Ag2Zn2AlGaS6 (P1)

This crystal was derived from AgZnGaTe3 (Cm; itself a constructed crystal) by replacing 50% of the Ga by Al in an ordered pattern, then replacing Te by S.

We optimised the atoms and lattice with plane-wave HSE06. We then ran the hybrid DD-RSH-CAM+SOC on the result. For comparison we relaxed it with r2SCAN.

Computing times, on virtual CPUs of a shared AMD EPYC server
Method | k-points | One run
HSE06 | 3×3×3 | 82 s on 2 CPUs
r2SCAN | 4×4×4 | 1.8 min on 1 CPU
DD-RSH-CAM+SOC | 3×3×2 | 5.8 min on 4 CPUs
One run is the wall time to compute the 12-atom cell from scratch, at fixed geometry with those k-points, plus any analysis of its bands, orbitals and charges, which differs between methods. One run of DD-RSH-CAM+SOC leaves out the run for its permittivity. Semilocal runs correct the energies, forces and stresses of HSE06 for a coarse k-mesh, and a single run's time leaves them out.

The formation energy's elemental references include the S8 molecule. DD-RSH-CAM is a range-separated dielectric-dependent hybrid on PBE, with full exact exchange at short range and a share 1/ε∞ at long range. Its range is here the published mean, and isn't fitted. By the cell's electronic permittivity in r2SCAN, 1/ε∞ is 17.6%. The HSE06 k-mesh is coarse, which can put its gap about 0.05 eV off.

The crystal is triclinic (P1). Its primitive cell in extended XYZ format, in Å:
12
Lattice="6.4874 1.9058 -0.0619 -4.0552 1.9057 -5.0706 -2.4321 3.8114 5.1325" pbc="T T T"
Zn -3.522 3.815 -1.649
Zn 2.964 1.902 -1.718
Al -2.928 5.716 1.678
Ga 3.574 3.812 1.599
Ag -2.403 3.799 5.072
Ag 0.01 3.824 -0.065
S -1.208 3.799 -2.324
S 2.851 5.73 2.753
S -0.694 1.906 1.47
S -0.73 5.718 1.487
S 2.537 3.812 -0.432
S -3.923 5.717 -0.35

Al has 4 S at 2.21 to 2.32 Å; Zn has 4 S at 2.30 to 2.41 Å; Ga has 4 S at 2.23 to 2.35 Å.

At 0 K, PBEsol in a DFT program finds no imaginary vibration at the zone centre.

Property | HSE06 | r2SCAN | DD-RSH-CAM+SOC
Band gap (eV) | 2.13 | 1.52 | 2.65
Formation energy (eV/atom) | −0.818 | −0.837 | n/a
Volume per atom (Å³) | 21.06 | 20.77 | n/a
Bulk modulus (GPa) | 68 | 72 | n/a
Harmonic-mean electron mass (m_e) | n/a | 0.215 | n/a
Harmonic-mean hole mass (m_e) | n/a | 1.19 | n/a

In HSE06 the gap is indirect.